Relaxed structures from a DFT study of Au on Si's site in SiC (P63mc)

They can include metastable forms and reference structures, such as a clean host or a free molecule. Learned potentials proposed many of the starting structures, and made any amorphous part.

A periodic cell (AuC200Si199, net moment 3 μB), relaxed in DD-r2SCAN (15.1% exact exchange):
400
Lattice="15.3472 0 0 -7.6736 13.291 0 0 0 20.0951" pbc="T T T"
Si 6.139 5.317 -0.001
Si 9.208 5.317 -0.001
Si -4.605 7.975 -0.001
Si 4.604 7.975 -0.001
Si 7.673 7.975 0
Si -6.139 10.632 -0.001
Si 6.139 10.632 -0.001
C 6.139 0 1.88
C 9.208 0 1.88
C 1.536 2.657 1.88
C 4.608 2.66 1.876
C 7.673 2.659 1.881
C 10.738 2.66 1.876
C 13.81 2.657 1.88
C -3.071 5.317 1.881
C 0 5.319 1.88
C 3.071 5.317 1.881
C 6.139 5.317 1.883
C 9.208 5.317 1.883
C -4.605 7.975 1.883
C -1.538 7.978 1.876
C 1.538 7.978 1.876
C 4.604 7.975 1.883
C 7.673 7.975 1.884
C -6.139 10.633 1.883
C -3.07 10.633 1.881
C 0 10.634 1.88
C 3.07 10.633 1.881
C 6.139 10.633 1.883
C -7.674 13.29 1.881
C -4.604 13.287 1.876
C 4.603 13.287 1.876
Si 0 1.77 2.506
Si 3.078 1.767 2.496
Si 6.14 1.772 2.508
Si 9.206 1.772 2.508
Si 12.269 1.767 2.496
Si -1.537 4.432 2.505
Si 1.536 4.432 2.505
Si 4.604 4.43 2.51
Si 7.673 4.431 2.511
Si 10.742 4.43 2.51
Si -3.07 7.089 2.51
Si 0 7.099 2.496
Si 3.069 7.089 2.51
Si 6.139 7.089 2.512
Si 9.208 7.089 2.512
Si -4.604 9.747 2.511
Si -1.535 9.749 2.508
Si 1.535 9.749 2.508
Si 4.604 9.747 2.511
Si 7.673 9.747 2.512
Si -6.139 12.405 2.51
Si -3.069 12.404 2.508
Si 0 12.405 2.509
Si 3.068 12.404 2.508
Si 6.138 12.405 2.51
C 0 1.77 4.396
C 3.089 1.761 4.375
C 6.142 1.771 4.397
C 9.204 1.771 4.397
C 12.258 1.761 4.375
C -1.537 4.432 4.396
C 1.536 4.432 4.396
C 4.604 4.43 4.401
C 7.673 4.43 4.402
C 10.742 4.43 4.401
C -3.069 7.089 4.401
C 0 7.111 4.375
C 3.069 7.089 4.401
C 6.138 7.089 4.402
C 9.208 7.089 4.402
C -4.604 9.747 4.402
C 4.604 9.747 4.402
C 7.673 9.747 4.402
C -1.536 9.751 4.397
C 1.535 9.751 4.397
C -6.138 12.405 4.401
C -3.067 12.403 4.397
C 0 12.405 4.399
C 3.066 12.403 4.397
C 6.138 12.405 4.401
Si 0 0 5.023
Si 6.14 0 5.02
Si 9.207 0 5.02
Si 1.552 2.649 4.986
Si 13.795 2.649 4.986
Si 4.61 2.656 5.018
Si 7.673 2.658 5.021
Si 10.736 2.656 5.018
Si -3.07 5.317 5.023
Si 0 5.337 4.986
Si 3.069 5.317 5.023
Si 6.139 5.316 5.023
Si 9.208 5.316 5.023
Si -4.604 7.975 5.023
Si -1.536 7.982 5.018
Si 1.535 7.982 5.018
Si 4.604 7.975 5.023
Si 7.673 7.975 5.023
Si -6.139 10.633 5.023
Si -3.069 10.634 5.021
Si 0 10.635 5.02
Si 3.068 10.634 5.021
Si 6.138 10.633 5.023
Si -4.599 13.287 5.018
Si 4.598 13.287 5.018
C 1.734 2.543 6.824
C 13.613 2.543 6.824
C 0 5.547 6.824
C 4.634 2.655 6.904
C 7.673 2.657 6.905
C 10.712 2.655 6.904
C 3.073 5.319 6.909
C 6.141 5.318 6.908
C 9.206 5.318 6.908
C 12.274 5.319 6.909
C -1.547 8.003 6.904
C 1.547 8.003 6.904
C 4.606 7.976 6.908
C 7.673 7.975 6.908
C 10.74 7.976 6.908
C -3.068 10.634 6.905
C 0 10.637 6.905
C 3.068 10.634 6.905
C 6.138 10.63 6.908
C 9.208 10.63 6.908
C -4.586 13.267 6.904
C -1.532 13.289 6.905
C 1.531 13.289 6.905
C 4.585 13.267 6.904
C 7.673 13.287 6.909
Si 1.551 0.853 7.54
Si 4.61 0.882 7.535
Si 7.673 0.885 7.534
Si 10.736 0.882 7.535
Si 13.795 0.853 7.54
Au 0 3.545 7.524
Si 3.106 3.547 7.54
Si 6.15 3.546 7.537
Si 9.196 3.546 7.537
Si 12.24 3.547 7.54
Si -1.555 6.234 7.54
Si 1.555 6.234 7.54
Si 4.608 6.205 7.537
Si 7.673 6.205 7.536
Si 10.739 6.205 7.537
Si -3.077 8.871 7.537
Si 0 8.869 7.535
Si 3.076 8.871 7.537
Si 6.14 8.86 7.536
Si 9.206 8.86 7.536
Si -4.6 11.508 7.537
Si -1.534 11.52 7.534
Si 1.534 11.52 7.534
Si 4.599 11.508 7.537
Si 7.673 11.515 7.537
C 1.538 0.884 9.429
C 4.605 0.885 9.426
C 7.673 0.886 9.426
C 10.741 0.885 9.426
C 13.808 0.884 9.429
C 3.074 3.543 9.429
C 6.141 3.545 9.427
C 9.206 3.545 9.427
C 12.273 3.543 9.429
C -1.536 6.208 9.429
C 1.535 6.208 9.429
C 4.604 6.203 9.427
C 7.673 6.203 9.427
C 10.742 6.203 9.427
C -3.071 8.863 9.427
C 0 8.863 9.426
C 3.071 8.863 9.427
C 6.139 8.861 9.427
C 9.208 8.861 9.427
C -4.604 11.517 9.427
C -1.535 11.519 9.426
C 1.534 11.519 9.426
C 4.603 11.517 9.427
C 7.673 11.519 9.427
C 0 3.545 9.657
Si 0 0.001 10.05
Si 6.14 0 10.047
Si 9.207 0 10.047
Si 4.608 2.657 10.05
Si 7.673 2.658 10.049
Si 10.738 2.657 10.05
Si -3.069 5.317 10.05
Si 3.069 5.316 10.05
Si 6.139 5.317 10.048
Si 9.207 5.317 10.048
Si -4.605 7.975 10.048
Si -1.536 7.98 10.05
Si 1.535 7.98 10.05
Si 4.604 7.975 10.048
Si 7.673 7.975 10.048
Si -6.139 10.632 10.048
Si -3.069 10.633 10.049
Si 0 10.634 10.047
Si 3.069 10.633 10.049
Si 6.139 10.632 10.048
Si -4.601 13.288 10.05
Si 4.6 13.288 10.05
Si 1.557 2.646 10.08
Si 13.79 2.646 10.08
Si 0 5.342 10.08
C 0 0.001 11.934
C 3.072 -0.001 11.935
C 6.139 0 11.932
C 9.207 0 11.932
C 12.275 -0.001 11.935
C 4.606 2.657 11.935
C 7.673 2.658 11.933
C 10.74 2.657 11.935
C -3.069 5.316 11.934
C 3.069 5.316 11.934
C 6.139 5.317 11.932
C 9.208 5.317 11.932
C -4.604 7.975 11.932
C -1.535 7.978 11.935
C 1.535 7.978 11.935
C 4.604 7.975 11.932
C 7.673 7.975 11.932
C -6.139 10.633 11.932
C -3.069 10.633 11.933
C 0 10.634 11.932
C 3.069 10.633 11.933
C 6.139 10.633 11.932
C 1.547 2.651 11.961
C 13.799 2.651 11.961
C 0 5.332 11.961
Si 0 1.77 12.57
Si 3.078 1.767 12.575
Si 6.14 1.772 12.562
Si 9.206 1.772 12.562
Si 12.268 1.767 12.575
Si -1.537 4.432 12.57
Si 1.536 4.432 12.57
Si 4.604 4.43 12.562
Si 7.673 4.43 12.561
Si 10.742 4.43 12.562
Si -3.07 7.09 12.562
Si 0 7.099 12.575
Si 3.069 7.09 12.562
Si 6.139 7.089 12.56
Si 9.208 7.089 12.56
Si -4.604 9.747 12.561
Si -1.535 9.749 12.562
Si 1.535 9.749 12.562
Si 4.604 9.747 12.561
Si 7.673 9.747 12.56
Si -6.138 12.405 12.562
Si -3.068 12.404 12.562
Si 0 12.405 12.56
Si 3.068 12.404 12.562
Si 6.138 12.405 12.562
C 0 1.771 14.458
C 3.074 1.77 14.46
C 6.139 1.772 14.451
C 9.207 1.772 14.451
C 12.273 1.77 14.46
C -1.536 4.431 14.458
C 1.535 4.431 14.458
C 4.604 4.43 14.452
C 7.673 4.431 14.45
C 10.743 4.43 14.452
C -3.069 7.089 14.452
C 0 7.094 14.46
C 3.069 7.089 14.452
C 6.139 7.089 14.45
C 9.208 7.089 14.45
C -4.604 9.747 14.45
C -1.535 9.748 14.451
C 1.535 9.748 14.451
C 4.604 9.747 14.45
C 7.673 9.747 14.45
C -6.139 12.405 14.452
C -3.069 12.405 14.451
C 0 12.405 14.45
C 3.068 12.405 14.451
C 6.138 12.405 14.452
Si 0 -0.001 15.074
Si 6.139 0 15.071
Si 9.208 0 15.071
Si 1.536 2.658 15.075
Si 4.606 2.658 15.075
Si 7.673 2.658 15.071
Si 10.74 2.658 15.075
Si 13.811 2.658 15.075
Si -3.071 5.317 15.074
Si 0 5.319 15.075
Si 3.07 5.317 15.074
Si 6.139 5.317 15.071
Si 9.208 5.317 15.071
Si -4.605 7.975 15.071
Si -1.536 7.977 15.075
Si 1.536 7.977 15.075
Si 4.604 7.975 15.071
Si 7.673 7.975 15.071
Si -6.139 10.633 15.071
Si -3.07 10.633 15.071
Si 0 10.634 15.071
Si 3.069 10.633 15.071
Si 6.139 10.633 15.071
Si -4.603 13.289 15.075
Si 4.603 13.289 15.075
C 0 -0.001 16.956
C 3.069 -0.001 16.957
C 6.139 0 16.955
C 9.208 0 16.955
C 12.277 -0.001 16.957
C -1.536 2.658 16.957
C 1.535 2.658 16.957
C 4.605 2.659 16.957
C 7.673 2.659 16.954
C 10.741 2.659 16.957
C -3.071 5.317 16.956
C 0 5.317 16.957
C 3.07 5.317 16.956
C 6.139 5.317 16.955
C 9.208 5.317 16.955
C -4.605 7.975 16.955
C -1.536 7.976 16.957
C 1.536 7.976 16.957
C 4.605 7.975 16.955
C 7.673 7.975 16.955
C -6.139 10.632 16.955
C -3.07 10.633 16.954
C 0 10.633 16.955
C 3.069 10.633 16.954
C 6.139 10.632 16.955
Si 1.534 0.886 17.584
Si 4.604 0.886 17.583
Si 7.673 0.887 17.583
Si 10.742 0.886 17.583
Si 13.812 0.886 17.584
Si 0 3.545 17.584
Si 3.07 3.545 17.584
Si 6.14 3.545 17.583
Si 9.207 3.545 17.583
Si 12.277 3.545 17.584
Si -1.536 6.203 17.584
Si 1.535 6.203 17.584
Si 4.605 6.203 17.584
Si 7.673 6.203 17.583
Si 10.742 6.203 17.584
Si -3.071 8.861 17.583
Si 0 8.861 17.583
Si 3.071 8.861 17.583
Si 6.139 8.861 17.583
Si 9.208 8.861 17.583
Si -4.605 11.518 17.583
Si -1.535 11.519 17.583
Si 1.535 11.519 17.583
Si 4.604 11.518 17.583
Si 7.673 11.518 17.584
C 1.534 0.886 19.472
C 4.604 0.886 19.472
C 7.673 0.887 19.472
C 10.742 0.886 19.472
C 13.812 0.886 19.472
C 0 3.545 19.473
C 3.07 3.545 19.472
C 6.14 3.546 19.471
C 9.207 3.546 19.471
C 12.277 3.545 19.472
C -1.536 6.203 19.472
C 1.535 6.203 19.472
C 4.605 6.203 19.473
C 7.673 6.203 19.473
C 10.742 6.203 19.473
C -3.072 8.861 19.471
C 0 8.861 19.472
C 3.071 8.861 19.471
C 6.139 8.861 19.473
C 9.208 8.861 19.473
C -4.605 11.517 19.471
C -1.535 11.519 19.472
C 1.535 11.519 19.472
C 4.604 11.517 19.471
C 7.673 11.518 19.473
Si 0 -0.001 20.093
Si 6.139 0 20.092
Si 9.208 0 20.092
Si -1.535 2.658 20.091
Si 1.535 2.658 20.091
Si 4.606 2.659 20.09
Si 7.673 2.659 20.092
Si 10.741 2.659 20.09
Si -3.071 5.317 20.092
Si 0 5.317 20.091
Si 3.07 5.317 20.093
Si -1.537 7.976 20.09
Si 1.536 7.976 20.09
Si -3.07 10.633 20.092
Si 0 10.633 20.092
Si 3.07 10.633 20.092
Si -4.604 13.289 20.09
Si 4.604 13.289 20.09

A periodic cell (AuC200Si199, charge -1, net moment 2 μB), relaxed in DD-r2SCAN (15.1% exact exchange):
400
Lattice="15.3472 0 0 -7.6736 13.291 0 0 0 20.0951" pbc="T T T"
Si 6.138 0 -0.002
Si 9.208 0 -0.002
Si 7.673 2.66 -0.001
Si 6.139 5.318 0
Si 9.207 5.318 0
Si -4.606 7.975 0
Si 4.604 7.975 0
Si 7.673 7.975 0.001
Si -6.14 10.632 0
Si -3.071 10.633 -0.001
Si -0.001 10.633 -0.002
Si 3.07 10.633 -0.001
Si 6.139 10.632 0
C 6.139 0 1.88
C 9.207 0 1.88
C 1.537 2.657 1.875
C 4.609 2.661 1.873
C 7.673 2.659 1.881
C 10.737 2.661 1.873
C 13.809 2.657 1.875
C -0.001 5.32 1.875
C 3.071 5.318 1.878
C 6.139 5.317 1.883
C 9.207 5.317 1.883
C 12.275 5.318 1.877
C -4.606 7.975 1.883
C -1.54 7.979 1.873
C 1.539 7.979 1.873
C 4.604 7.975 1.883
C 7.673 7.975 1.884
C -6.14 10.632 1.883
C -3.071 10.633 1.881
C -0.001 10.634 1.88
C 3.069 10.633 1.881
C 6.138 10.632 1.883
C -4.604 13.286 1.873
C 4.603 13.286 1.873
C 7.673 13.289 1.878
Si -0.001 1.771 2.505
Si 3.078 1.767 2.496
Si 6.139 1.773 2.51
Si 9.207 1.773 2.51
Si 12.268 1.767 2.495
Si -1.537 4.432 2.505
Si 1.536 4.432 2.505
Si 4.603 4.43 2.511
Si 7.673 4.431 2.513
Si 10.743 4.43 2.511
Si -3.069 7.089 2.511
Si -0.001 7.099 2.495
Si 3.068 7.089 2.511
Si 6.138 7.089 2.514
Si 9.208 7.089 2.514
Si -4.605 9.747 2.513
Si -1.536 9.748 2.51
Si 1.535 9.748 2.51
Si 4.603 9.747 2.513
Si 7.673 9.747 2.514
Si -6.139 12.406 2.511
Si -3.07 12.405 2.51
Si -0.001 12.405 2.511
Si 3.069 12.405 2.51
Si 6.138 12.406 2.511
C -0.001 1.769 4.386
C 3.088 1.762 4.365
C 6.142 1.772 4.398
C 9.204 1.772 4.398
C 12.258 1.761 4.364
C -1.539 4.433 4.386
C 1.537 4.433 4.386
C 4.603 4.43 4.4
C 7.673 4.431 4.402
C 10.742 4.43 4.4
C -3.069 7.089 4.4
C -0.001 7.111 4.364
C 3.068 7.089 4.4
C 6.138 7.089 4.403
C 9.208 7.089 4.403
C -4.605 9.747 4.402
C 4.604 9.747 4.402
C 7.673 9.747 4.403
C -1.536 9.751 4.398
C 1.535 9.75 4.398
C -6.139 12.406 4.4
C -3.068 12.403 4.398
C -0.001 12.405 4.399
C 3.066 12.403 4.398
C 6.138 12.406 4.4
Si -0.001 0.007 5.024
Si 3.072 0.003 5.018
Si 6.138 0 5.021
Si 9.207 0 5.021
Si 12.274 0.003 5.018
Si 1.545 2.652 4.992
Si 4.603 2.655 5.018
Si 7.673 2.657 5.022
Si 10.742 2.654 5.018
Si 13.8 2.652 4.991
Si -3.065 5.314 5.024
Si -0.001 5.33 4.991
Si 3.063 5.314 5.024
Si 6.137 5.315 5.025
Si 9.209 5.315 5.024
Si -4.603 7.975 5.024
Si -1.532 7.977 5.018
Si 1.53 7.977 5.018
Si 4.602 7.974 5.025
Si 7.673 7.975 5.024
Si -6.139 10.635 5.025
Si -3.069 10.634 5.022
Si -0.001 10.634 5.021
Si 3.068 10.634 5.022
Si 6.138 10.635 5.025
C 1.719 2.552 6.801
C 13.627 2.552 6.8
C -0.001 5.53 6.8
C -0.001 -0.001 6.908
C 6.141 -0.001 6.906
C 9.205 -0.001 6.906
C 4.629 2.656 6.905
C 7.673 2.658 6.906
C 10.717 2.656 6.904
C -3.071 5.317 6.908
C 3.07 5.317 6.908
C 6.14 5.318 6.909
C 9.206 5.318 6.908
C -1.546 7.998 6.905
C 1.545 7.998 6.905
C 4.605 7.976 6.908
C 7.673 7.975 6.908
C 10.741 7.976 6.908
C -3.069 10.634 6.906
C -0.001 10.636 6.906
C 3.068 10.634 6.906
C 6.138 10.632 6.908
C 9.207 10.632 6.909
C -4.59 13.271 6.905
C 4.589 13.271 6.904
Si 1.545 0.876 7.537
Si 4.606 0.885 7.534
Si 7.673 0.886 7.534
Si 10.74 0.885 7.534
Si 13.801 0.876 7.536
Si 3.084 3.54 7.537
Si 6.145 3.544 7.536
Si 9.201 3.544 7.536
Si 12.262 3.54 7.536
Si -1.539 6.218 7.537
Si 1.538 6.218 7.537
Si 4.601 6.201 7.536
Si 7.673 6.203 7.536
Si 10.745 6.201 7.536
Si -3.073 8.867 7.536
Si -0.001 8.864 7.534
Si 3.072 8.867 7.536
Si 6.139 8.861 7.536
Si 9.207 8.861 7.536
Si -4.601 11.514 7.536
Si -1.535 11.52 7.534
Si 1.534 11.52 7.534
Si 4.6 11.514 7.536
Si 7.673 11.522 7.536
Au -0.002 3.545 7.587
C 1.537 0.891 9.431
C 4.605 0.886 9.427
C 7.673 0.886 9.426
C 10.742 0.886 9.427
C 13.81 0.891 9.431
C 3.067 3.54 9.431
C 6.139 3.544 9.428
C 9.207 3.544 9.428
C 12.28 3.54 9.431
C -1.53 6.203 9.431
C 1.529 6.203 9.431
C 4.602 6.202 9.428
C 7.673 6.203 9.427
C 10.744 6.202 9.428
C -3.07 8.862 9.428
C -0.001 8.862 9.427
C 3.069 8.862 9.428
C 6.138 8.861 9.427
C 9.208 8.861 9.427
C -4.604 11.519 9.428
C -1.535 11.519 9.426
C 1.534 11.519 9.426
C 4.603 11.519 9.428
C 7.673 11.521 9.428
C 0 3.545 9.71
Si 0 0.01 10.046
Si 3.066 0.004 10.048
Si 6.138 0.001 10.046
Si 9.209 0.001 10.046
Si 12.28 0.004 10.048
Si 4.599 2.659 10.048
Si 7.673 2.659 10.047
Si 10.747 2.659 10.048
Si -3.061 5.312 10.046
Si 3.061 5.312 10.046
Si 6.136 5.316 10.046
Si 9.21 5.316 10.046
Si -4.603 7.974 10.046
Si -1.533 7.971 10.048
Si 1.532 7.971 10.048
Si 4.602 7.974 10.046
Si 7.673 7.975 10.046
Si -6.14 10.635 10.046
Si -3.07 10.633 10.047
Si -0.001 10.632 10.046
Si 3.069 10.633 10.047
Si 6.139 10.635 10.046
Si -1.529 2.662 10.095
Si 1.528 2.662 10.095
Si 0 5.309 10.095
C 0 0.002 11.935
C 3.072 -0.001 11.937
C 6.139 0 11.932
C 9.207 0 11.932
C 12.274 -0.001 11.937
C 4.607 2.656 11.937
C 7.673 2.658 11.933
C 10.74 2.656 11.937
C -3.068 5.316 11.935
C 3.067 5.316 11.936
C 6.138 5.317 11.932
C 9.208 5.317 11.932
C -4.604 7.975 11.932
C -1.535 7.979 11.937
C 1.534 7.979 11.937
C 4.603 7.975 11.932
C 7.673 7.975 11.932
C -6.139 10.634 11.932
C -3.069 10.633 11.933
C 0 10.634 11.932
C 3.068 10.634 11.933
C 6.138 10.634 11.932
C 1.559 2.645 11.982
C 13.788 2.645 11.982
C 0 5.345 11.982
Si 0 1.775 12.574
Si 3.078 1.767 12.582
Si 6.139 1.773 12.56
Si 9.207 1.773 12.56
Si 12.268 1.767 12.582
Si -1.533 4.43 12.574
Si 1.532 4.43 12.574
Si 4.602 4.429 12.56
Si 7.673 4.431 12.559
Si 10.745 4.429 12.56
Si -3.068 7.088 12.56
Si 0 7.099 12.582
Si 3.067 7.088 12.56
Si 6.138 7.089 12.558
Si 9.208 7.089 12.558
Si -4.605 9.747 12.559
Si -1.536 9.748 12.56
Si 1.535 9.748 12.56
Si 4.604 9.747 12.559
Si 7.673 9.748 12.558
Si -6.139 12.408 12.56
Si -3.07 12.404 12.56
Si 0 12.405 12.559
Si 3.069 12.405 12.56
Si 6.138 12.408 12.56
C 6.138 7.089 14.45
C 9.208 7.089 14.45
C 7.673 9.747 14.45
C 0 1.771 14.464
C 3.078 1.767 14.469
C 6.14 1.772 14.452
C 9.206 1.772 14.452
C 12.268 1.767 14.469
C -1.537 4.432 14.464
C 1.536 4.432 14.464
C 4.604 4.43 14.453
C 7.673 4.431 14.45
C 10.742 4.43 14.453
C -3.069 7.09 14.453
C -0.001 7.099 14.469
C 3.068 7.09 14.453
C -4.605 9.747 14.45
C -1.536 9.749 14.452
C 1.535 9.749 14.452
C 4.604 9.747 14.45
C -6.138 12.406 14.453
C -3.069 12.404 14.452
C 0 12.405 14.45
C 3.068 12.404 14.452
C 6.137 12.406 14.453
Si -0.001 0 15.074
Si 6.139 0 15.07
Si 9.207 0 15.07
Si 1.537 2.657 15.076
Si 4.607 2.658 15.076
Si 7.673 2.658 15.07
Si 10.739 2.658 15.076
Si 13.809 2.657 15.076
Si -3.07 5.317 15.074
Si -0.001 5.32 15.076
Si 3.069 5.317 15.074
Si 6.138 5.317 15.07
Si 9.208 5.317 15.07
Si -4.604 7.975 15.07
Si -1.536 7.978 15.076
Si 1.535 7.978 15.076
Si 4.603 7.975 15.07
Si 7.673 7.975 15.07
Si -6.139 10.634 15.07
Si -3.07 10.633 15.07
Si -0.001 10.634 15.07
Si 3.069 10.633 15.07
Si 6.138 10.634 15.07
Si -4.602 13.289 15.076
Si 4.601 13.289 15.076
C 6.139 0 16.955
C 9.207 0 16.955
C 1.535 2.658 16.959
C 4.606 2.66 16.959
C 7.673 2.659 16.954
C 10.74 2.66 16.959
C 13.811 2.658 16.959
C -0.001 5.318 16.959
C 3.071 5.318 16.958
C 6.139 5.318 16.954
C 9.207 5.318 16.954
C 12.275 5.318 16.958
C -4.606 7.975 16.954
C -1.537 7.977 16.959
C 1.536 7.977 16.959
C 4.605 7.975 16.954
C 7.673 7.975 16.954
C -6.14 10.632 16.954
C -3.07 10.633 16.954
C -0.001 10.634 16.955
C 3.069 10.633 16.954
C 6.139 10.632 16.954
C -4.604 13.289 16.959
C 4.603 13.289 16.959
C 7.673 13.289 16.958
Si 1.534 0.885 17.584
Si 4.604 0.886 17.584
Si 7.673 0.887 17.583
Si 10.742 0.886 17.584
Si 13.812 0.885 17.584
Si -0.001 3.545 17.584
Si 3.07 3.545 17.584
Si 6.14 3.546 17.584
Si 9.206 3.546 17.584
Si 12.276 3.545 17.584
Si -1.536 6.203 17.584
Si 1.535 6.203 17.584
Si 4.605 6.204 17.584
Si 7.673 6.203 17.583
Si 10.741 6.204 17.584
Si -3.072 8.862 17.584
Si -0.001 8.862 17.584
Si 3.071 8.862 17.584
Si 6.139 8.861 17.583
Si 9.207 8.861 17.583
Si -4.605 11.517 17.584
Si -1.536 11.519 17.583
Si 1.535 11.519 17.583
Si 4.604 11.517 17.584
Si 7.673 11.518 17.584
C 1.534 0.885 19.472
C 4.604 0.886 19.472
C 7.673 0.887 19.472
C 10.742 0.886 19.471
C 13.812 0.885 19.472
C -0.001 3.545 19.471
C 3.07 3.545 19.472
C 6.14 3.547 19.471
C 9.205 3.547 19.471
C 12.276 3.545 19.472
C -1.537 6.204 19.472
C 1.535 6.204 19.472
C 4.605 6.204 19.473
C 7.673 6.204 19.473
C 10.741 6.204 19.473
C -3.073 8.862 19.471
C -0.001 8.862 19.472
C 3.072 8.862 19.471
C 6.139 8.861 19.473
C 9.207 8.861 19.473
C -4.605 11.516 19.471
C -1.536 11.519 19.472
C 1.535 11.519 19.472
C 4.604 11.516 19.471
C 7.673 11.517 19.473
Si -0.001 -0.001 20.093
Si -1.536 2.658 20.092
Si 1.534 2.658 20.092
Si 4.606 2.66 20.09
Si 10.74 2.66 20.09
Si -3.071 5.318 20.093
Si -0.001 5.317 20.092
Si 3.07 5.318 20.093
Si -1.538 7.976 20.09
Si 1.537 7.976 20.09
Si -4.605 13.289 20.09
Si 4.604 13.288 20.09
